Relaxed crystal structures

SrCaGa4O8 (Imm2), relaxed in HSE06:
{"group": "Imm2", "cell": {"a": 8.089, "b": 9.137, "c": 5.162}, "sites": [["Sr", "2a", 0, 0, 0], ["Ca", "2b", 0, 0.5, 0.445], ["Ga", "8e", 0.2122, 0.3333, 0.9759], ["O", "4c", 0.1879, 0, 0.6006], ["O", "4d", 0, 0.3275, 0.1009], ["O", "8e", 0.2114, 0.3388, 0.619]]}

SrCaGa4O8 (P21/c), relaxed in HSE06:
{"group": "P2_1/c", "cell": {"a": 8.187, "b": 8.92, "c": 10.713, "beta": 84.92}, "sites": [["Sr", "4e", 0.5346, 0.2325, 0.1516], ["Ca", "4e", 0, 0.2141, 0.1236], ["Ga", "4e", 0.294, 0.1055, 0.8833], ["Ga", "4e", 0.2903, 0.9031, 0.1124], ["Ga", "4e", 0.1713, 0.0562, 0.3645], ["Ga", "4e", 0.2272, 0.9411, 0.6279], ["O", "4e", 0.4961, 0.1572, 0.9333], ["O", "4e", -0.0268, -0.0322, 0.3416], ["O", "4e", 0.3607, 0.0533, 0.72], ["O", "4e", 0.208, 0.9308, 0.9587], ["O", "4e", 0.2591, 0.0825, 0.1986], ["O", "4e", 0.2764, 0.9208, 0.4587], ["O", "4e", 0.1494, 0.2549, 0.9315], ["O", "4e", 0.2135, 0.7436, 0.2097]]}

SrPbCdO4 (P2/m), relaxed in HSE06:
{"group": "P2/m", "cell": {"a": 5.863, "b": 3.385, "c": 10.168, "beta": 90.8}, "sites": [["Sr", "2m", 0.0672, 0, 0.6863], ["Pb", "1b", 0, 0.5, 0], ["Pb", "1h", 0.5, 0.5, 0.5], ["Cd", "2m", 0.4387, 0, 0.1727], ["O", "2m", 0.2305, 0, 0.9466], ["O", "2m", 0.2637, 0, 0.4637], ["O", "2n", 0.1609, 0.5, 0.1858], ["O", "2n", 0.381, 0.5, 0.6999]]}

Sr2PbO4 (Pbam), relaxed in HSE06:
{"group": "Pbam", "cell": {"a": 6.139, "b": 10.15, "c": 3.495}, "sites": [["Sr", "4h", 0.0733, 0.3193, 0.5], ["Pb", "2a", 0, 0, 0], ["O", "4h", 0.2236, 0.0499, 0.5], ["O", "4g", 0.368, 0.309, 0]]}
